Relaxed structures from a DFT study of these cases:
- an O vacancy with added H near the interface of amorphous Al2O3 on amorphous InGaZnO4
- an O vacancy near the interface of amorphous Al2O3 on amorphous InGaZnO4

They can include metastable forms and reference structures, such as a clean host or a free molecule. Learned potentials proposed many of the starting structures, and made any amorphous part.

A periodic cell (Al52Ga20HIn20O157Zn20, charge +1), relaxed in r2SCAN:
270
Lattice="11 0 0 0 11 0 0 0 25.6374" pbc="T T T"
O 0.402 9.912 0.099
Ga 8.4 3.788 0.165
O 7.442 9.507 0.199
In 2.613 3.924 0.515
O 5.702 7.123 0.612
Zn 3.571 0.529 0.721
Zn 6.977 0.227 0.83
O 1.37 7.711 0.947
In 9.34 8.865 0.916
O 9.05 5.376 0.997
Ga 5.698 5.243 1.092
In 3.619 7.495 1.109
O 5.766 3.196 1.171
O 3.841 5.377 1.341
In 0.04 6.107 1.282
O 9.053 2.723 1.55
Zn 10.97 2.842 1.591
O 3.293 9.768 1.594
O 0.332 0.903 1.668
O 3.022 2.181 1.663
Zn 1.4 9.694 1.833
O 0.94 4.384 2.209
O 5.716 0.275 2.369
O 8.715 10.51 2.354
Ga 5.774 2.109 2.588
O 9.615 7.443 2.61
O 6.416 5.53 2.858
Zn 8.46 5.756 2.888
Ga 10.269 0.233 3.008
O 4.318 7.684 3.099
Ga 2.82 2.016 3.47
Zn 8.849 2.866 3.47
O 0.348 9.695 3.468
In 4.237 9.863 3.505
O 1.073 6.705 3.572
O 7.182 2.027 3.764
O 4.578 2.67 3.907
Zn 5.002 4.687 3.994
Ga 1.351 4.858 3.978
Ga 10.722 7.938 3.987
O 2.852 0.332 4.131
In 7.357 10.887 4.125
O 9.339 4.538 4.237
Zn 2.88 7.099 4.281
In 6.047 7.315 4.324
O 10.079 1.426 4.4
O 1.637 2.998 4.429
O 5.995 9.379 4.483
O 3.207 5.179 4.558
Zn 1.542 10.171 5.019
O 7.899 6.884 5.095
O 2.913 8.817 5.118
Ga 5.66 2.405 5.537
O 6.171 4.194 5.529
O 8.761 10.037 5.455
Zn 0.089 2.989 5.666
O 10.675 8.115 5.779
O 6.558 0.883 5.923
O 0.846 4.951 5.874
In 8.288 4.96 5.969
O 5.012 6.82 6.126
In 9.735 0.57 6.418
In 2.766 4.053 6.394
O 4.086 2.315 6.599
In 8.672 8.231 6.62
O 0.805 10.769 6.721
Zn 0.29 6.542 6.787
O 9.642 2.658 6.936
In 3.849 8.305 6.938
Zn 2.665 0.942 7.127
O 1.435 2.561 7.204
O 4.106 10.408 7.306
Zn 5.636 5.409 7.379
O 9.42 6.29 7.412
O 1.731 7.704 7.628
In 6.327 10.823 7.661
O 7.402 4.453 7.799
O 7.036 8.826 7.817
Ga 0.796 9.317 7.897
O 3.987 4.513 8.023
O 8.425 0.43 8.099
In 8.061 2.558 8.478
O 6.052 1.882 8.624
Ga 4.385 2.721 8.557
O 10.095 9.048 8.615
In 0.241 3.064 8.851
Zn 8.515 5.523 9.03
O 3.292 1.188 9.134
O 4.171 8.344 9.052
Ga 3.848 10.242 9.214
O 5.913 6.13 9.272
O 1.925 9.788 9.355
O 10.928 1.131 9.574
O 9.409 3.795 9.62
Zn 2.251 7.633 9.594
In 6.284 8.162 9.665
O 5.669 10.407 9.807
In 9.336 10.908 9.936
O 1.726 3.912 10.006
Ga 9.98 7.899 10.136
Zn 1.62 0.521 10.169
O 8.313 7.068 10.233
Ga 4.696 5.294 10.35
O 4.555 3.426 10.379
O 0.492 6.939 10.384
Zn 6.093 1.277 10.543
O 8.047 1.482 10.565
O 3.203 6.425 10.772
Ga 2.901 3.005 11.19
O 9.761 9.381 11.289
In 1.26 5.357 11.588
O 2.177 1.42 11.737
In 9.16 2.828 11.693
O 3.381 9.382 11.835
O 5.442 5.941 12.023
Zn 7.531 6.272 11.966
Ga 4.225 7.527 11.981
O 5.894 8.501 11.954
O 10.931 3.721 12.149
O 5.224 1.24 12.238
O 8.129 4.527 12.4
Zn 5.011 10.344 12.379
O 2.86 4.241 12.526
O 10.138 1.145 12.81
Ga 0.96 1.319 13.099
Ga 9.801 8.935 13.082
O 8.308 7.744 13.206
Ga 2.287 9.148 13.328
Zn 4.36 4.91 13.437
O 0.558 8.277 13.41
O 3.261 7.369 13.515
Ga 5.934 2.053 13.688
O 0.643 5.583 13.676
O 7.79 2.203 13.796
Ga 6.701 8.445 13.757
Al 10.98 3.997 13.893
O 1.515 10.78 13.934
O 5.874 3.855 14.03
Al 7.758 4.071 14.066
O 6.265 10.201 14.056
O 0.985 2.636 14.367
Al 0.679 6.984 14.644
O 9.483 9.938 14.568
In 9.312 1.072 14.802
O 9.476 3.88 14.853
O 7.47 5.588 15.043
O 3.104 9.252 15.114
O 5.748 7.621 15.218
Al 3.662 7.527 15.322
O 5.322 1.459 15.375
O 4.139 5.71 15.354
O 10.227 7.24 15.59
Al 1.935 10.456 15.669
Al 6.201 10.943 15.657
Al 5.838 5.688 15.836
O 1.99 6.785 15.765
O 3.061 3.416 15.865
Al 8.675 6.481 16.031
Al 9.83 8.977 16.025
Al 1.377 2.551 16.13
Al 2.492 5.072 16.126
O 7.842 0.303 16.232
O 2.216 1.022 16.326
Al 4.597 2.767 16.413
O 0.69 4.283 16.45
O 8.203 8.232 16.356
O 0.445 9.69 16.388
O 10.524 1.901 16.464
Al 9.835 3.6 16.706
O 5.751 4.101 16.795
O 5.548 9.771 16.788
Al 6.521 8.224 16.917
O 8.08 2.811 17.229
O 8.93 5.161 17.21
O 3.983 7.701 17.282
O 6.643 6.394 17.383
Al 7.299 4.327 17.629
O 2.713 10.179 17.707
Al 7.918 1.159 17.777
Al 4.195 9.351 17.823
O 4.285 1.919 17.918
O 2.598 5.244 17.895
O 1.522 2.551 18.146
Al 0.965 9.595 18.099
Al 2.621 1.058 18.164
Al 2.754 6.917 18.313
Al 1.119 4.341 18.493
O 1.366 7.948 18.539
O 10.254 3.501 18.61
O 10.188 9.095 18.597
O 6.498 0.539 18.653
Al 10.886 1.81 18.746
O 6.776 8.518 18.7
O 9.325 0.827 18.792
O 0.855 0.205 18.892
O 0.087 5.74 18.946
Al 7.219 6.809 19.133
Al 9.442 5.05 19.322
Al 10.697 7.442 19.278
Al 5.108 1.495 19.444
O 7.498 4.714 19.356
O 8.941 6.84 19.399
O 4.581 9.37 19.607
Al 9.499 10.31 19.678
Al 6.412 9.977 19.765
O 3.366 0.875 19.905
O 3.47 6.795 19.932
O 1.844 4.29 20.303
O 5.954 6.381 20.313
O 5.982 2.797 20.406
O 8.007 10.193 20.529
O 0.434 1.908 20.556
Al 6.135 4.623 20.743
Al 4.874 7.777 20.678
Al 0.984 0.19 20.767
O 2.086 9.756 20.84
O 5.597 0.338 20.901
Al 2.982 5.469 20.983
O 0.187 7.471 20.985
Al 3.781 10.449 20.965
O 10.458 10.348 21.118
O 9.694 4.833 21.16
O 6.233 8.752 21.418
Al 1.337 3.059 21.46
O 4.381 4.537 21.571
Al 6.53 1.678 21.745
Al 1.762 8.152 21.687
Al 0.169 5.787 21.809
O 3.679 8.311 21.96
O 1.944 6.317 22.135
Al 7.603 9.557 22.115
O 8.233 2.193 22.254
O 7.147 4.757 22.28
Al 8.737 3.929 22.357
O 2.7 2.453 22.474
O 1.047 0.37 22.601
O 0.558 4.098 22.64
O 3.899 10.938 22.78
Al 4.147 3.374 22.899
Al 10.638 10.191 22.887
O 9.065 9.082 23
O 7.064 0.063 23.079
O 5.601 2.361 23.104
Al 2.508 0.879 23.321
O 0.83 8.759 23.301
O 10.412 6.54 23.387
H 0.129 7.232 23.397
O 5.035 6.371 23.514
Al 4.253 7.884 23.545
Al 6.574 5.681 23.693
Al 8.393 1.199 23.775
Al 5.362 10.815 23.786
O 9.934 0.417 24.137
O 9.312 3.972 24.078
Al 9.203 7.67 24.06
O 5.454 9.085 24.126
O 7.562 7.101 24.154
Al 0.103 3.991 24.313
O 4.072 3.474 24.664
O 3.058 8.143 24.768
O 2.185 0.632 24.989
Al 5.728 2.633 25.03
Al 1.403 8.627 24.995
O 7.533 1.959 25.122
O 6.688 4.561 25.097
Al 6.537 8.192 25.193
O 5.217 0.801 25.251
O 0.411 2.546 25.254
O 1.049 5.107 25.28
Al 0.416 0.741 25.436

A periodic cell (Al52Ga20HIn20O157Zn20, charge +1), relaxed in r2SCAN:
270
Lattice="11 0 0 0 11 0 0 0 25.6374" pbc="T T T"
O 0.401 9.961 0.108
Ga 8.317 3.76 0.279
In 2.593 3.933 0.487
Zn 3.59 0.547 0.715
O 5.772 7.214 0.665
Zn 7.102 0.26 0.764
In 9.429 8.862 0.91
O 9.095 5.331 0.987
O 1.372 7.76 0.98
Ga 5.71 5.299 1.074
In 3.639 7.534 1.07
O 5.836 3.217 1.165
O 3.859 5.415 1.27
In 0.084 6.122 1.325
O 9.038 2.676 1.605
Zn 10.945 2.892 1.616
O 3.33 9.788 1.575
O 0.371 0.955 1.692
O 3.071 2.207 1.655
Zn 1.438 9.705 1.825
O 0.968 4.389 2.227
O 5.822 0.258 2.32
O 8.748 10.493 2.3
Ga 5.804 2.095 2.562
O 9.632 7.434 2.603
O 6.428 5.536 2.848
Zn 8.471 5.759 2.894
Ga 10.288 0.236 2.989
O 4.317 7.68 3.081
Ga 2.835 2.019 3.453
Zn 8.859 2.851 3.531
O 0.361 9.697 3.454
In 4.258 9.855 3.49
O 1.072 6.699 3.577
O 7.178 2.029 3.788
O 4.601 2.65 3.886
Zn 5.02 4.666 3.982
Ga 1.365 4.851 3.994
Ga 10.733 7.947 3.988
O 2.868 0.324 4.094
In 7.368 10.88 4.102
O 9.352 4.544 4.236
Zn 2.888 7.094 4.259
In 6.047 7.303 4.312
O 10.084 1.406 4.396
O 1.656 2.983 4.436
O 3.225 5.171 4.545
O 6.01 9.367 4.458
Zn 1.566 10.178 5.007
O 7.906 6.878 5.078
O 2.925 8.812 5.105
O 8.772 10.02 5.423
Ga 5.684 2.388 5.517
O 6.183 4.184 5.52
Zn 0.116 2.97 5.683
O 10.679 8.108 5.779
O 6.562 0.854 5.915
O 0.865 4.939 5.88
In 8.292 4.958 5.968
O 5.023 6.811 6.12
In 9.738 0.55 6.407
In 2.789 4.038 6.388
O 4.106 2.303 6.588
In 8.674 8.224 6.611
O 0.812 10.759 6.705
Zn 0.294 6.531 6.785
O 9.647 2.641 6.921
In 3.849 8.291 6.93
Zn 2.68 0.933 7.129
O 1.452 2.55 7.209
O 4.105 10.396 7.298
Zn 5.643 5.402 7.38
O 9.423 6.28 7.404
O 1.739 7.693 7.616
In 6.329 10.81 7.658
O 7.407 4.441 7.795
O 7.04 8.812 7.809
Ga 0.801 9.307 7.881
O 3.998 4.499 8.019
O 8.431 0.414 8.087
In 8.068 2.544 8.47
O 6.061 1.867 8.621
Ga 4.398 2.71 8.555
O 10.099 9.033 8.594
In 0.252 3.046 8.856
Zn 8.522 5.507 9.028
O 4.174 8.331 9.044
O 3.302 1.174 9.133
Ga 3.852 10.228 9.207
O 5.912 6.116 9.273
O 1.928 9.773 9.343
O 10.94 1.107 9.555
O 9.416 3.779 9.61
Zn 2.252 7.62 9.585
In 6.285 8.15 9.662
O 5.674 10.393 9.795
In 9.342 10.896 9.926
O 1.737 3.892 10.005
Ga 9.983 7.882 10.114
Zn 1.627 0.499 10.17
O 8.315 7.054 10.223
O 4.56 3.413 10.377
Ga 4.697 5.282 10.355
O 0.492 6.918 10.363
Zn 6.098 1.258 10.544
O 8.052 1.467 10.554
O 3.201 6.415 10.768
Ga 2.909 2.983 11.192
O 9.764 9.363 11.267
In 1.26 5.338 11.579
O 2.177 1.399 11.738
In 9.156 2.814 11.693
O 3.366 9.376 11.839
O 5.88 8.497 11.948
O 5.438 5.935 12.024
Zn 7.525 6.26 11.962
Ga 4.216 7.519 11.98
O 10.929 3.706 12.141
O 5.221 1.229 12.235
O 8.117 4.512 12.388
Zn 4.992 10.336 12.39
O 2.864 4.226 12.52
O 10.131 1.129 12.798
Ga 0.953 1.296 13.097
Ga 9.791 8.916 13.058
O 8.291 7.737 13.188
Ga 2.273 9.135 13.334
Zn 4.354 4.901 13.44
O 0.544 8.26 13.399
O 3.252 7.359 13.512
Ga 5.924 2.04 13.693
O 0.641 5.567 13.657
O 7.782 2.188 13.786
Ga 6.686 8.434 13.753
Al 10.982 3.981 13.89
O 1.489 10.757 13.947
O 5.869 3.843 14.026
Al 7.751 4.06 14.057
O 6.248 10.19 14.06
O 0.986 2.617 14.355
O 9.468 9.927 14.536
Al 0.663 6.963 14.63
In 9.301 1.061 14.793
O 9.468 3.866 14.836
O 7.458 5.576 15.034
O 3.078 9.232 15.122
O 5.736 7.611 15.214
Al 3.642 7.509 15.324
O 5.316 1.448 15.383
O 4.128 5.695 15.351
O 10.201 7.221 15.559
Al 1.906 10.431 15.69
Al 6.19 10.93 15.664
Al 5.827 5.669 15.834
O 1.97 6.767 15.755
O 3.055 3.398 15.866
Al 8.654 6.467 16.035
Al 9.808 8.959 15.979
Al 1.371 2.535 16.123
Al 2.471 5.053 16.119
O 7.838 0.28 16.23
O 2.203 1.003 16.326
O 10.512 1.885 16.447
Al 4.584 2.748 16.43
O 0.681 4.268 16.411
O 8.193 8.226 16.352
O 0.404 9.666 16.41
Al 9.834 3.59 16.689
O 5.742 4.085 16.798
O 5.524 9.757 16.788
Al 6.505 8.213 16.909
O 8.077 2.793 17.213
O 8.919 5.144 17.203
O 3.955 7.68 17.276
O 6.638 6.384 17.371
Al 7.293 4.3 17.631
O 2.676 10.157 17.704
Al 7.916 1.145 17.773
Al 4.161 9.331 17.813
O 4.266 1.9 17.937
O 2.583 5.23 17.883
O 1.509 2.541 18.133
Al 0.93 9.573 18.127
Al 2.6 1.042 18.167
Al 2.732 6.899 18.322
Al 1.123 4.332 18.515
O 6.488 0.535 18.64
O 10.254 3.498 18.583
O 1.356 7.937 18.588
Al 10.874 1.811 18.747
O 6.759 8.504 18.689
O 10.194 9.092 18.692
O 9.311 0.828 18.809
O 0.829 0.198 18.898
O 0.092 5.743 18.933
Al 7.205 6.795 19.126
Al 9.451 5.041 19.297
Al 10.678 7.427 19.331
O 7.485 4.686 19.355
O 8.925 6.819 19.384
Al 5.087 1.484 19.47
O 4.552 9.345 19.593
Al 6.386 9.971 19.723
Al 9.499 10.329 19.725
O 3.313 0.845 19.918
O 3.463 6.771 19.929
O 1.878 4.265 20.29
O 5.944 6.369 20.302
O 0.428 1.926 20.544
O 5.949 2.774 20.452
O 7.985 10.151 20.52
Al 6.122 4.611 20.745
Al 4.846 7.755 20.669
Al 0.993 0.214 20.757
O 5.563 0.307 20.866
O 2.032 9.738 20.865
Al 2.951 5.476 20.999
Al 3.75 10.408 20.974
O 9.73 4.803 21.103
O 0.075 7.475 21.071
O 10.424 10.412 21.196
O 6.197 8.719 21.425
Al 1.343 3.064 21.463
O 4.386 4.594 21.601
Al 1.666 8.16 21.75
Al 6.537 1.613 21.799
Al 0.104 5.818 21.947
O 3.655 8.318 21.957
O 1.904 6.334 22.14
Al 7.486 9.631 22.101
O 8.241 2.226 22.177
Al 8.741 3.971 22.28
O 7.162 4.8 22.28
O 2.744 2.491 22.458
O 1.097 0.463 22.579
O 0.569 4.07 22.657
O 3.895 10.942 22.784
Al 4.174 3.414 22.906
Al 10.727 10.342 22.938
O 6.963 0.097 23.003
O 5.625 2.408 23.125
O 8.951 9.197 23.224
Al 2.554 0.941 23.322
O 0.742 8.836 23.313
O 10.18 6.086 23.471
Al 4.237 7.914 23.547
O 5.058 6.418 23.582
Al 6.603 5.727 23.692
Al 8.71 1.73 23.849
Al 5.356 10.831 23.791
O 9.281 3.567 24.055
Al 9.349 7.432 24.111
H 8.573 9.6 24.064
O 10.007 0.554 24.167
O 7.609 7.135 24.159
O 5.432 9.106 24.169
Al 0.052 4.136 24.315
O 4.082 3.489 24.675
O 3.002 8.149 24.741
O 2.203 0.699 24.987
Al 5.713 2.621 25.028
Al 1.326 8.595 24.98
O 6.726 4.623 25.11
O 7.529 1.968 25.159
Al 6.583 8.226 25.168
O 5.213 0.818 25.251
O 0.47 2.669 25.306
O 1.067 5.191 25.302
Al 0.473 0.831 25.479
O 7.618 9.578 25.599

A periodic cell (Al52Ga20HIn20O157Zn20, charge +1), relaxed in r2SCAN:
270
Lattice="11 0 0 0 11 0 0 0 25.6374" pbc="T T T"
O 0.47 9.983 0.053
Ga 8.299 3.746 0.299
O 7.441 9.504 0.267
In 2.549 3.911 0.479
O 5.656 7.102 0.548
Zn 3.591 0.547 0.727
Zn 7.039 0.278 0.792
In 9.364 8.883 0.883
O 9.045 5.318 1.003
O 1.364 7.759 0.984
Ga 5.654 5.256 1.101
In 3.584 7.494 1.092
O 5.836 3.233 1.178
O 3.8 5.367 1.333
In 0.031 6.144 1.311
O 9.026 2.662 1.622
Zn 10.931 2.891 1.631
O 3.315 9.785 1.571
O 0.369 0.956 1.682
O 3.086 2.214 1.668
Zn 1.413 9.715 1.8
O 0.916 4.414 2.234
O 5.763 0.295 2.36
O 8.743 10.535 2.361
Ga 5.768 2.123 2.587
O 9.618 7.427 2.611
O 6.404 5.558 2.856
Zn 8.452 5.765 2.905
Ga 10.297 0.256 3.002
O 4.322 7.694 3.077
Ga 2.833 2.032 3.462
Zn 8.845 2.855 3.541
O 0.366 9.71 3.457
In 4.255 9.875 3.478
O 1.077 6.723 3.594
O 7.149 2.061 3.81
O 4.584 2.692 3.911
Zn 5.002 4.702 4.005
Ga 1.354 4.873 3.992
Ga 10.725 7.961 3.983
O 2.874 0.345 4.121
In 7.369 10.896 4.111
O 9.333 4.547 4.251
Zn 2.887 7.118 4.266
In 6.045 7.331 4.321
O 10.095 1.429 4.419
O 1.654 3.007 4.427
O 6 9.392 4.474
O 3.211 5.199 4.571
Zn 1.565 10.183 5.005
O 7.901 6.899 5.088
O 2.935 8.831 5.113
O 8.766 10.035 5.448
Ga 5.705 2.409 5.516
O 6.176 4.215 5.538
Zn 0.116 2.968 5.669
O 10.678 8.12 5.78
O 6.59 0.883 5.938
O 0.85 4.938 5.888
In 8.283 4.986 5.975
O 5.03 6.826 6.129
In 9.749 0.551 6.426
In 2.787 4.048 6.392
O 4.125 2.319 6.596
In 8.677 8.239 6.619
O 0.818 10.761 6.713
Zn 0.291 6.539 6.775
In 3.854 8.303 6.933
O 9.689 2.634 6.97
Zn 2.702 0.937 7.114
O 1.471 2.543 7.196
O 4.12 10.406 7.309
Zn 5.642 5.401 7.375
O 9.42 6.296 7.415
O 1.741 7.694 7.62
In 6.337 10.82 7.666
O 7.414 4.437 7.801
O 7.043 8.823 7.822
Ga 0.806 9.307 7.882
O 3.996 4.51 8.034
O 8.436 0.415 8.107
In 8.073 2.544 8.479
O 6.066 1.869 8.637
Ga 4.404 2.712 8.551
O 10.106 9.04 8.606
In 0.246 3.044 8.825
Zn 8.523 5.509 9.031
O 3.306 1.18 9.137
O 4.177 8.335 9.05
Ga 3.856 10.234 9.215
O 5.92 6.119 9.271
O 1.933 9.776 9.347
O 10.933 1.124 9.581
O 9.421 3.787 9.621
Zn 2.254 7.624 9.587
In 6.286 8.152 9.662
O 5.671 10.396 9.823
In 9.345 10.898 9.943
O 1.727 3.886 9.997
Ga 9.986 7.882 10.117
Zn 1.627 0.509 10.156
O 8.317 7.055 10.232
Ga 4.693 5.28 10.335
O 4.564 3.411 10.378
O 0.497 6.922 10.376
Zn 6.099 1.274 10.555
O 8.055 1.471 10.57
O 3.202 6.413 10.768
Ga 2.906 2.979 11.176
O 9.766 9.358 11.279
In 1.267 5.334 11.574
O 2.189 1.392 11.735
In 9.177 2.825 11.676
O 3.381 9.366 11.842
O 5.438 5.925 12.018
Zn 7.525 6.25 11.955
Ga 4.222 7.508 11.983
O 5.891 8.486 11.961
O 10.943 3.709 12.154
O 5.236 1.224 12.255
O 8.123 4.505 12.394
Zn 5.016 10.329 12.369
O 2.865 4.214 12.514
O 10.142 1.129 12.79
Ga 0.964 1.297 13.087
Ga 9.802 8.899 13.064
O 8.303 7.719 13.205
Ga 2.288 9.131 13.333
Zn 4.365 4.877 13.421
O 0.561 8.254 13.406
O 3.258 7.36 13.521
Ga 5.935 2.033 13.713
O 0.682 5.556 13.675
O 7.792 2.185 13.816
Ga 6.696 8.425 13.756
Al 0.003 3.978 13.898
O 1.5 10.755 13.94
O 5.877 3.839 14.039
Al 7.766 4.052 14.063
O 6.259 10.177 14.075
O 0.991 2.601 14.365
O 9.488 9.915 14.542
Al 0.691 6.96 14.636
In 9.32 1.047 14.779
O 9.486 3.889 14.84
O 7.463 5.566 15.044
O 3.081 9.225 15.143
O 5.739 7.602 15.222
O 4.13 5.679 15.345
Al 3.653 7.498 15.326
O 5.329 1.438 15.406
O 10.227 7.218 15.563
Al 1.899 10.427 15.675
Al 6.207 10.921 15.674
Al 5.827 5.648 15.829
O 1.984 6.759 15.781
O 3.058 3.374 15.871
Al 8.685 6.452 16.014
Al 9.823 8.951 15.988
Al 1.372 2.511 16.135
Al 2.483 5.032 16.116
O 7.861 0.267 16.229
O 8.206 8.204 16.345
O 2.202 0.976 16.354
O 10.507 1.875 16.44
Al 4.586 2.735 16.447
O 0.691 4.25 16.425
O 0.418 9.667 16.422
Al 9.842 3.587 16.688
O 5.742 4.074 16.809
O 5.547 9.751 16.817
Al 6.52 8.189 16.9
O 8.092 2.814 17.187
O 8.93 5.15 17.209
O 3.968 7.663 17.288
O 6.629 6.372 17.381
Al 7.298 4.314 17.627
Al 7.96 1.174 17.739
Al 4.174 9.307 17.82
O 2.701 10.145 17.768
O 2.598 5.205 17.883
O 4.252 1.904 17.961
Al 0.94 9.577 18.142
Al 2.6 1.023 18.198
O 1.508 2.526 18.152
Al 2.711 6.881 18.294
Al 1.128 4.318 18.509
O 6.503 0.607 18.59
O 10.251 3.482 18.591
O 1.349 7.928 18.569
O 6.802 8.51 18.684
O 10.192 9.086 18.681
O 9.306 0.818 18.824
Al 10.879 1.804 18.787
O 0.838 0.198 18.921
O 0.097 5.732 18.909
Al 7.224 6.786 19.116
Al 9.463 5.029 19.303
Al 10.681 7.414 19.311
O 7.48 4.682 19.358
O 8.934 6.805 19.387
Al 5.072 1.495 19.492
O 4.653 9.308 19.618
Al 6.435 10.079 19.563
Al 9.479 10.303 19.726
O 3.352 0.809 19.942
O 3.437 6.766 19.918
O 1.862 4.269 20.296
O 5.942 6.376 20.283
O 5.949 2.758 20.471
O 7.939 10.074 20.503
O 0.428 1.92 20.576
Al 4.811 7.718 20.61
Al 0.968 0.197 20.797
O 5.619 0.251 20.843
Al 6.124 4.603 20.755
O 2.026 9.716 20.847
Al 2.941 5.471 21.002
O 0.081 7.457 21.043
Al 3.757 10.358 21.009
O 9.744 4.79 21.106
O 10.394 10.431 21.187
Al 1.326 3.079 21.479
O 4.377 4.578 21.59
Al 1.621 8.169 21.745
O 6.418 8.461 21.718
Al 6.551 1.592 21.812
O 3.763 8.418 21.917
Al 0.097 5.838 21.97
O 1.935 6.373 22.143
O 8.243 2.223 22.185
Al 7.681 9.653 22.185
Al 8.747 3.968 22.287
O 7.172 4.806 22.277
O 2.724 2.477 22.45
H 6.333 7.726 22.354
O 1.082 0.388 22.609
O 0.586 4.111 22.677
O 3.918 10.962 22.788
Al 4.162 3.389 22.895
O 6.984 0.093 23.008
Al 10.642 10.261 22.964
O 5.613 2.387 23.12
O 9.106 9.123 23.082
Al 2.539 0.922 23.314
O 5.176 6.531 23.348
O 0.774 8.8 23.297
O 10.153 6.145 23.462
Al 4.231 7.951 23.543
Al 6.635 5.72 23.717
Al 5.376 10.849 23.815
Al 8.713 1.722 23.865
Al 9.325 7.572 23.971
O 9.283 3.575 24.053
O 10.018 0.578 24.18
O 7.605 7.157 24.188
O 5.406 9.129 24.214
Al 0.038 4.156 24.33
O 4.082 3.534 24.66
O 2.989 8.072 24.723
O 2.232 0.779 24.99
Al 5.716 2.657 25.024
Al 1.324 8.569 24.97
O 6.688 4.584 25.085
O 7.526 1.983 25.165
Al 6.547 8.215 25.212
O 5.223 0.846 25.268
O 0.482 2.698 25.32
O 1.045 5.222 25.305
Al 0.485 0.839 25.456
